Relaxed surfaces of Nb2Ni5Cu (Pm)

Miller indices refer to the conventional cell with roughly a = 5.1 Å, b = 4.3 Å, c = 4.5 Å, beta = 90.0°. A slab's termination, or an adsorbate's site, needn't be the most stable one. Unless it was free, the lattice is the bulk crystal's, which may come from another functional.

A (001) slab (3 Cu, 6 Nb and 15 Ni atoms), relaxed in r2SCAN with the first 8 atoms held:
24
Lattice="4.283 0 0 0 5.0331 0 0 0 27.0053" pbc="T T F"
Cu 0 3.762 11.922
Ni 0 1.268 11.951
Ni 2.142 5.007 12.715
Nb 2.142 2.481 12.867
Nb 0 0.06 14.18
Ni 0 2.545 14.295
Ni 2.142 1.269 15.083
Ni 2.142 3.798 15.059
Cu 0 3.827 7.381
Ni 0 1.28 7.538
Ni 2.142 5.005 8.157
Nb 2.142 2.488 8.33
Nb 0 0.042 9.614
Ni 0 2.537 9.82
Ni 2.142 1.267 10.53
Ni 2.142 3.773 10.512
Ni 0 1.248 16.499
Cu 0 3.772 16.467
Ni 2.142 5.011 17.225
Nb 2.142 2.481 17.406
Nb 0 0.063 18.748
Ni 0 2.561 18.873
Ni 2.142 1.303 19.504
Ni 2.142 3.788 19.474

A (010) slab (3 Cu, 6 Nb and 15 Ni atoms), relaxed in r2SCAN with the first 8 atoms held:
24
Lattice="4.5321 0 0 -0.004 5.0331 0 0 0 25.4875" pbc="T T F"
Cu 2.942 1.277 11.673
Ni 0.781 2.496 11.673
Ni 2.969 3.771 11.673
Nb 0.665 4.98 11.673
Ni 3.736 0.032 13.815
Ni 1.547 1.244 13.815
Nb 3.886 2.559 13.815
Ni 1.569 3.772 13.815
Cu 3.01 1.302 7.323
Ni 0.803 2.478 7.468
Ni 3.031 3.737 7.451
Nb 0.71 4.969 7.502
Ni 3.763 0.029 9.518
Ni 1.558 1.232 9.54
Nb 3.888 2.544 9.509
Ni 1.566 3.764 9.547
Cu 2.942 1.279 15.949
Nb 0.659 4.983 15.947
Ni 0.745 2.497 15.979
Ni 2.985 3.755 15.96
Ni 3.764 0.039 18.042
Ni 1.529 1.224 18.007
Ni 1.537 3.851 18.015
Nb 3.891 2.572 18.071

A (100) slab (6 Cu, 12 Nb and 30 Ni atoms), relaxed in r2SCAN with the first 20 atoms held:
48
Lattice="4.283 0 0 0 9.0642 0 0 0 29.9124" pbc="T T F"
Ni 2.142 1.543 12.423
Ni 2.142 6.075 12.423
Cu 0 2.938 12.456
Cu 0 7.47 12.456
Ni 0 0.777 13.675
Nb 2.142 3.882 13.738
Ni 0 5.309 13.675
Nb 2.142 8.414 13.738
Ni 2.142 1.565 14.951
Ni 0 2.965 14.951
Ni 2.142 6.097 14.951
Ni 0 7.497 14.951
Nb 0 0.661 16.16
Ni 2.142 3.728 16.245
Nb 0 5.193 16.16
Ni 2.142 8.26 16.245
Ni 2.142 1.539 17.456
Cu 0 2.934 17.489
Ni 2.142 6.071 17.456
Cu 0 7.466 17.489
Cu 0 2.945 7.524
Ni 2.142 1.661 7.621
Ni 0 0.777 8.582
Ni 0 5.285 8.613
Nb 2.142 3.913 8.774
Nb 2.142 8.437 8.762
Ni 0 7.502 9.827
Ni 2.142 6.133 9.88
Ni 2.142 1.563 9.995
Ni 0 2.956 9.971
Nb 0 0.644 11.074
Nb 0 5.222 11.057
Ni 2.142 3.746 11.212
Ni 2.142 8.258 11.185
Ni 0 0.769 18.723
Ni 0 5.292 18.709
Nb 2.142 3.857 18.833
Nb 2.142 8.419 18.831
Ni 2.142 6.12 19.9
Ni 2.142 1.556 20.049
Ni 0 2.921 20.007
Ni 0 7.494 19.968
Nb 0 0.667 21.131
Nb 0 5.102 21.158
Ni 2.142 3.728 21.282
Ni 2.142 8.308 21.368
Ni 2.142 6.089 22.227
Cu 0 7.435 22.434

A (201) slab (5 Cu, 10 Nb and 25 Ni atoms), relaxed in r2SCAN with the first 16 atoms held:
40
Lattice="4.283 0 0 0 10.3713 0 0 0 24.3009" pbc="T T F"
Nb 0 8.536 10.229
Ni 0 0.766 10.29
Ni 0 3.434 10.313
Cu 0 5.915 10.295
Ni 2.142 0.805 11.792
Ni 2.142 3.504 11.811
Ni 2.142 8.674 11.789
Nb 2.142 6.118 11.875
Nb 0 2.127 12.428
Ni 0 4.729 12.489
Ni 0 7.397 12.512
Cu 0 9.878 12.495
Ni 2.142 2.266 13.988
Ni 2.142 4.767 13.991
Ni 2.142 7.466 14.01
Nb 2.142 10.081 14.074
Ni 2.142 3.287 7.423
Ni 2.142 0.765 7.584
Ni 2.142 5.906 7.592
Nb 2.142 8.53 7.572
Cu 0 1.931 7.924
Nb 0 4.579 8.062
Ni 0 7.2 8.071
Ni 0 9.858 8.101
Nb 2.142 2.155 9.619
Ni 2.142 7.221 9.607
Ni 2.142 4.712 9.663
Ni 2.142 9.854 9.652
Cu 0 3.483 14.626
Ni 0 0.985 14.68
Nb 0 6.086 14.669
Ni 0 8.73 14.682
Ni 2.142 1.028 16.211
Ni 2.142 6.224 16.16
Nb 2.142 3.663 16.254
Ni 2.142 8.716 16.252
Ni 0 2.297 16.703
Nb 0 10.101 16.728
Ni 0 4.879 16.851
Cu 0 7.411 16.853

A (20-1) slab (5 Cu, 10 Nb and 25 Ni atoms), relaxed in r2SCAN with the first 16 atoms held:
40
Lattice="4.283 0 0 0 10.3643 0 0 0 24.3964" pbc="T T F"
Cu 0 9.613 10.318
Nb 0 1.881 10.377
Ni 0 4.416 10.352
Ni 0 6.948 10.404
Ni 2.142 9.524 11.792
Ni 2.142 1.678 11.872
Nb 2.142 4.203 11.856
Ni 2.142 6.887 11.87
Cu 0 5.651 12.519
Ni 0 0.454 12.553
Ni 0 2.986 12.605
Nb 0 8.284 12.578
Ni 2.142 5.562 13.993
Nb 2.142 0.242 14.057
Ni 2.142 2.925 14.071
Ni 2.142 8.081 14.073
Ni 2.142 7.054 7.452
Nb 2.142 1.721 7.608
Ni 2.142 4.454 7.626
Ni 2.142 9.585 7.644
Cu 0 3.191 8.057
Ni 0 8.377 8.134
Ni 0 0.511 8.15
Nb 0 5.861 8.16
Ni 2.142 3.117 9.589
Nb 2.142 8.144 9.636
Ni 2.142 0.525 9.719
Ni 2.142 5.63 9.729
Cu 0 1.671 14.673
Ni 0 6.866 14.708
Nb 0 4.331 14.798
Ni 0 9.382 14.825
Ni 2.142 1.622 16.248
Nb 2.142 6.639 16.23
Ni 2.142 4.118 16.282
Ni 2.142 9.327 16.306
Nb 0 0.326 16.841
Ni 0 2.884 16.78
Cu 0 8.048 16.926
Ni 0 5.451 16.958

A (012) slab (6 Cu, 12 Nb and 30 Ni atoms), relaxed in r2SCAN with the first 16 atoms held:
48
Lattice="5.0331 0 0 0.0036 9.6911 0 0 0 25.1895" pbc="T T F"
Ni 0.029 7.717 11.396
Ni 1.239 2.835 11.465
Ni 3.767 2.824 11.486
Nb 2.556 7.646 11.53
Cu 1.271 0.29 11.696
Ni 3.765 0.276 11.722
Nb 4.976 5.139 11.69
Ni 2.492 5.086 11.791
Ni 0.026 1.812 13.399
Nb 2.552 1.741 13.533
Ni 1.239 6.621 13.468
Ni 3.767 6.61 13.489
Cu 1.271 4.076 13.699
Ni 3.765 4.062 13.725
Nb 4.976 8.925 13.693
Ni 2.492 8.872 13.794
Ni 0.016 0.187 7.506
Nb 2.539 0.033 7.554
Cu 1.206 2.47 7.574
Ni 1.294 5.04 7.597
Ni 3.733 5.015 7.599
Ni 3.74 2.383 7.742
Nb 5.004 7.294 7.712
Ni 2.517 7.157 7.881
Ni 0.023 3.967 9.337
Nb 2.543 3.835 9.504
Ni 1.251 8.719 9.452
Ni 3.776 8.713 9.466
Nb 4.983 1.398 9.654
Cu 1.274 6.21 9.745
Ni 2.491 1.252 9.764
Ni 3.793 6.204 9.765
Ni 0.015 5.636 15.437
Ni 1.252 0.699 15.456
Ni 3.764 0.681 15.451
Nb 2.551 5.502 15.54
Nb 4.975 3.029 15.716
Cu 1.261 7.872 15.711
Ni 3.773 7.868 15.745
Ni 2.479 2.92 15.854
Ni 0.04 9.437 17.34
Ni 1.212 4.53 17.44
Ni 3.712 4.494 17.472
Nb 2.595 9.324 17.48
Ni 3.807 1.899 17.625
Cu 1.223 1.954 17.746
Ni 2.441 6.734 17.675
Nb 4.921 6.782 17.672

A (001) slab (2 Cu, 4 Nb and 10 Ni atoms), relaxed in r2SCAN with the first 8 atoms held:
16
Lattice="4.283 0 0 0 5.0331 0 0 0 22.4732" pbc="T T F"
Cu 0 3.833 6.156
Ni 0 1.27 6.297
Ni 2.142 5.007 6.917
Nb 2.142 2.488 7.078
Nb 0 0.057 8.398
Ni 0 2.541 8.513
Ni 2.142 1.266 9.301
Ni 2.142 3.794 9.277
Ni 0 1.248 10.727
Cu 0 3.769 10.688
Ni 2.142 5.009 11.445
Nb 2.142 2.48 11.632
Nb 0 0.06 12.971
Ni 0 2.558 13.093
Ni 2.142 1.302 13.731
Ni 2.142 3.785 13.7

A (001) slab (2 Cu, 4 Nb and 10 Ni atoms), relaxed in r2SCAN with the first 8 atoms held:
16
Lattice="4.283 0 0 0 5.0331 0 0 0 22.4732" pbc="T T F"
Ni 2.142 1.304 6.251
Ni 2.142 3.785 6.28
Ni 0 2.561 6.893
Nb 0 0.064 7.013
Nb 2.142 2.481 8.356
Ni 2.142 5.007 8.508
Ni 0 1.268 9.272
Cu 0 3.762 9.301
Ni 2.142 1.27 10.705
Ni 2.142 3.78 10.724
Ni 0 2.539 11.403
Nb 0 0.045 11.621
Nb 2.142 2.493 12.905
Ni 2.142 5.01 13.086
Ni 0 1.279 13.694
Cu 0 3.828 13.85

A (001) slab with H added as an adsorbate (4 Cu, 1 H, 8 Nb and 20 Ni atoms), relaxed in r2SCAN with the first 16 atoms held:
33
Lattice="4.283 5.0331 0 -4.283 5.0331 0 0 0 22.4732" pbc="T T F"
Cu 0 3.833 6.156
Cu 0 8.866 6.156
Ni 0 1.27 6.297
Ni 0 6.304 6.297
Ni -2.142 5.007 6.917
Ni 2.142 5.007 6.917
Nb -2.142 7.521 7.078
Nb 2.142 7.521 7.078
Nb 0 0.057 8.398
Nb 0 5.09 8.398
Ni 0 2.541 8.513
Ni 0 7.574 8.513
Ni -2.142 3.794 9.277
Ni 2.142 3.794 9.277
Ni -2.142 6.299 9.301
Ni 2.142 6.299 9.301
Ni -0.006 1.254 10.727
Cu 0.002 3.778 10.699
Ni 0.006 6.284 10.736
Cu -0.005 8.807 10.689
Ni -2.146 5.01 11.438
Ni 2.15 5.011 11.438
Nb -2.144 7.503 11.621
Nb 2.137 7.522 11.622
Nb 0.015 0.07 12.988
Nb 0.033 5.097 13.015
Ni -0.023 2.556 13.083
Ni -0.02 7.607 13.076
Ni -2.129 3.792 13.684
Ni 2.186 3.788 13.747
Ni -2.125 6.336 13.715
Ni 2.182 6.355 13.788
H 1.415 5.055 14.523

A (001) slab with H added as an adsorbate (4 Cu, 1 H, 8 Nb and 20 Ni atoms), relaxed in r2SCAN with the first 16 atoms held:
33
Lattice="4.283 5.0331 0 -4.283 5.0331 0 0 0 22.4732" pbc="T T F"
Cu 0 3.833 6.156
Cu 0 8.866 6.156
Ni 0 1.27 6.297
Ni 0 6.304 6.297
Ni -2.142 5.007 6.917
Ni 2.142 5.007 6.917
Nb -2.142 7.521 7.078
Nb 2.142 7.521 7.078
Nb 0 0.057 8.398
Nb 0 5.09 8.398
Ni 0 2.541 8.513
Ni 0 7.574 8.513
Ni -2.142 3.794 9.277
Ni 2.142 3.794 9.277
Ni -2.142 6.299 9.301
Ni 2.142 6.299 9.301
Ni -0.004 1.26 10.743
Cu -0.005 3.769 10.699
Ni -0.001 6.284 10.727
Cu 0 8.811 10.686
Ni -2.153 5.021 11.451
Ni 2.131 5.003 11.451
Nb -2.133 7.515 11.607
Nb 2.134 7.516 11.636
Nb -0.028 0.051 12.978
Nb -0.027 5.105 12.977
Ni 0.009 2.556 13.126
Ni -0.012 7.594 13.069
Ni -2.166 3.791 13.691
Ni 2.115 3.782 13.698
Ni -2.173 6.34 13.731
Ni 2.116 6.334 13.723
H 1.163 2.562 14.406

A (001) slab with H added as an adsorbate (4 Cu, 1 H, 8 Nb and 20 Ni atoms), relaxed in r2SCAN with the first 16 atoms held:
33
Lattice="4.283 5.0331 0 -4.283 5.0331 0 0 0 22.4732" pbc="T T F"
Ni -2.142 3.785 6.28
Ni 2.142 3.785 6.28
Ni -2.142 6.338 6.251
Ni 2.142 6.338 6.251
Ni 0 2.561 6.893
Ni 0 7.594 6.893
Nb 0 0.064 7.013
Nb 0 5.097 7.013
Nb -2.142 7.514 8.356
Nb 2.142 7.514 8.356
Ni -2.142 5.007 8.508
Ni 2.142 5.007 8.508
Ni 0 1.268 9.272
Cu 0 3.762 9.301
Ni 0 6.301 9.272
Cu 0 8.795 9.301
Ni -2.143 3.779 10.722
Ni 2.138 3.782 10.714
Ni -2.144 6.305 10.694
Ni 2.143 6.3 10.705
Ni 0.005 2.538 11.403
Ni 0.001 7.574 11.406
Nb -0.004 0.039 11.612
Nb -0.006 5.083 11.62
Nb -2.097 2.487 12.937
Nb -2.125 7.534 12.9
Ni -2.178 5.029 13.054
Ni 2.115 4.996 13.06
Ni 0.036 1.296 13.742
Ni 0.014 6.324 13.69
Cu 0.013 8.866 13.843
Cu -0.002 3.842 13.904
H -0.819 2.455 14.572

A (001) slab with N added as an adsorbate (4 Cu, 1 N, 8 Nb and 20 Ni atoms), relaxed in r2SCAN with the first 16 atoms held:
33
Lattice="4.283 5.0331 0 -4.283 5.0331 0 0 0 22.4732" pbc="T T F"
Cu 0 3.833 6.156
Cu 0 8.866 6.156
Ni 0 1.27 6.297
Ni 0 6.304 6.297
Ni -2.142 5.007 6.917
Ni 2.142 5.007 6.917
Nb -2.142 7.521 7.078
Nb 2.142 7.521 7.078
Nb 0 0.057 8.398
Nb 0 5.09 8.398
Ni 0 2.541 8.513
Ni 0 7.574 8.513
Ni -2.142 3.794 9.277
Ni 2.142 3.794 9.277
Ni -2.142 6.299 9.301
Ni 2.142 6.299 9.301
Ni -0.003 1.255 10.727
Cu 0.011 3.767 10.682
Ni 0.007 6.295 10.722
Cu 0.001 8.818 10.71
Ni -2.104 5.006 11.401
Ni 2.13 5.009 11.438
Nb -2.135 7.51 11.626
Nb 2.153 7.506 11.634
Ni 0.048 2.583 13.035
Nb -0.066 5.107 12.952
Ni 0.046 7.59 13.045
Nb -4.215 5.099 13.088
Ni -2.123 3.783 13.722
Ni 2.04 3.817 13.804
Ni -2.124 6.363 13.761
Ni 2.022 6.335 13.851
N 3.102 5.072 14.528

A (001) slab with N added as an adsorbate (4 Cu, 1 N, 8 Nb and 20 Ni atoms), relaxed in r2SCAN with the first 16 atoms held:
33
Lattice="4.283 5.0331 0 -4.283 5.0331 0 0 0 22.4732" pbc="T T F"
Ni -2.142 3.785 6.28
Ni 2.142 3.785 6.28
Ni -2.142 6.338 6.251
Ni 2.142 6.338 6.251
Ni 0 2.561 6.893
Ni 0 7.594 6.893
Nb 0 0.064 7.013
Nb 0 5.097 7.013
Nb -2.142 7.514 8.356
Nb 2.142 7.514 8.356
Ni -2.142 5.007 8.508
Ni 2.142 5.007 8.508
Ni 0 1.268 9.272
Cu 0 3.762 9.301
Ni 0 6.301 9.272
Cu 0 8.795 9.301
Ni 2.142 3.831 10.661
Ni -2.142 6.321 10.676
Ni 2.142 6.326 10.694
Ni -2.142 3.798 10.766
Ni 0 2.531 11.418
Ni 0 7.564 11.418
Nb -0.016 0.044 11.612
Nb 0.016 5.077 11.612
Nb 2.142 2.599 12.912
Nb 2.142 7.446 12.916
Ni -2.142 4.881 13.078
Ni 2.142 5.057 13.113
Ni 0.129 1.211 13.766
Ni -0.129 6.244 13.766
Cu 0.014 3.777 13.853
Cu -0.014 8.81 13.853
N -2.142 6.28 14.255

A (001) slab with N added as an adsorbate (4 Cu, 1 N, 8 Nb and 20 Ni atoms), relaxed in r2SCAN with the first 16 atoms held:
33
Lattice="4.283 5.0331 0 -4.283 5.0331 0 0 0 22.4732" pbc="T T F"
Cu 0 3.833 6.156
Cu 0 8.866 6.156
Ni 0 1.27 6.297
Ni 0 6.304 6.297
Ni -2.142 5.007 6.917
Ni 2.142 5.007 6.917
Nb -2.142 7.521 7.078
Nb 2.142 7.521 7.078
Nb 0 0.057 8.398
Nb 0 5.09 8.398
Ni 0 2.541 8.513
Ni 0 7.574 8.513
Ni -2.142 3.794 9.277
Ni 2.142 3.794 9.277
Ni -2.142 6.299 9.301
Ni 2.142 6.299 9.301
Cu 0 3.781 10.699
Ni 0 6.308 10.677
Cu 0 8.822 10.689
Ni 0 1.265 10.758
Ni -2.141 4.997 11.462
Ni 2.141 4.997 11.462
Nb -2.112 7.504 11.617
Nb 2.112 7.504 11.617
Nb 0 0.003 12.99
Ni 0 2.439 13.009
Nb 0 5.213 13.022
Ni 0 7.682 13.204
Ni -2.122 6.31 13.727
Ni 2.122 6.31 13.727
Ni -2.011 3.731 13.761
Ni 2.011 3.731 13.761
N 0 3.758 14.253
